Relaxed surfaces of SbAlTe (Pnma)

Miller indices refer to the conventional cell with roughly a = 16.2 Å, b = 4.2 Å, c = 5.2 Å. A slab's termination, or an adsorbate's site, needn't be the most stable one. Unless it was free, the lattice is the bulk crystal's, which may come from another functional.

A (001) slab (8 Al, 8 Sb and 8 Te atoms), relaxed in r2SCAN+rVV10 with the first 12 atoms held:
24
Lattice="4.1516 0 0 0 16.3877 0 0 0 27.1958" pbc="T T F"
Sb 1.038 7.615 11.422
Al 3.114 11.003 11.555
Te 1.038 2.923 11.885
Te 3.114 13.465 12.587
Al 1.038 5.385 12.917
Sb 3.114 8.773 13.05
Sb 3.114 0.579 14.146
Al 1.038 13.579 14.278
Te 3.114 5.271 14.608
Te 1.038 11.117 15.311
Al 3.114 2.809 15.641
Sb 1.038 15.809 15.774
Te 3.114 13.288 7.075
Al 1.038 13.358 8.603
Sb 3.114 0.351 9.012
Te 1.038 10.967 9.908
Sb 1.038 15.361 10.428
Al 3.114 1.36 11.41
Al 3.114 9.554 15.786
Sb 1.038 7.168 16.768
Te 1.038 2.774 17.287
Sb 3.114 8.545 18.184
Al 1.038 5.164 18.593
Te 3.114 5.094 20.121

A (101) slab (8 Al, 8 Sb and 8 Te atoms), relaxed in r2SCAN+rVV10 with the first 12 atoms held:
24
Lattice="4.1516 0 0 0 17.2694 0 0 0 25.7958" pbc="T T F"
Al 1.038 16.107 10.553
Sb 3.114 11.159 10.903
Sb 1.038 1.426 11.268
Te 1.038 5.24 11.643
Al 1.038 7.902 11.846
Te 1.038 14.097 12.309
Te 3.114 8.328 13.487
Al 3.114 14.522 13.95
Te 3.114 17.184 14.153
Sb 3.114 3.729 14.527
Sb 1.038 11.265 14.893
Al 3.114 6.317 15.243
Te 1.038 12.551 7.08
Al 3.114 12.664 8.615
Te 3.114 15.48 9.04
Sb 3.114 1.854 9.284
Sb 1.038 9.546 9.72
Al 3.114 4.07 10.6
Al 1.038 1.085 15.196
Sb 3.114 12.878 16.076
Sb 1.038 3.301 16.512
Te 1.038 6.944 16.756
Al 1.038 9.76 17.181
Te 3.114 9.873 18.715

A (201) slab (12 Al, 12 Sb and 12 Te atoms), relaxed in r2SCAN+rVV10 with the first 12 atoms held:
36
Lattice="4.1516 0 0 0 19.6787 0 0 0 27.1742" pbc="T T F"
Sb 3.114 18.312 11.676
Te 1.038 1.837 12.261
Sb 3.114 9.079 12.589
Al 3.114 11.764 12.599
Te 3.114 5.3 13.23
Al 1.038 15.417 13.442
Al 3.114 2.678 13.733
Te 1.038 12.795 13.944
Al 1.038 6.331 14.575
Sb 1.038 9.016 14.586
Te 3.114 16.258 14.913
Sb 1.038 19.462 15.498
Sb 4.044 15.56 7.38
Te 0.818 18.312 7.52
Sb 3.095 6.293 8.35
Te 3.004 2.042 8.581
Al 1.89 14.952 9.038
Al 2.957 19.04 9.086
Al 3.143 8.644 9.565
Te 1.071 10.197 9.553
Al 0.952 3.1 9.914
Sb 1.016 5.747 10.243
Te 3.431 13.366 10.437
Sb 1.048 16.481 11.094
Sb 3.123 1.613 16.08
Te 1.355 4.729 16.737
Sb 3.092 12.348 16.931
Al 3.028 14.995 17.26
Te 3.147 7.898 17.622
Al 1.067 9.451 17.61
Al 3.966 3.143 18.136
Al 0.881 18.733 18.089
Te 0.928 16.053 18.593
Sb 1.019 11.801 18.825
Te 2.894 19.461 19.655
Sb 1.968 2.535 19.794
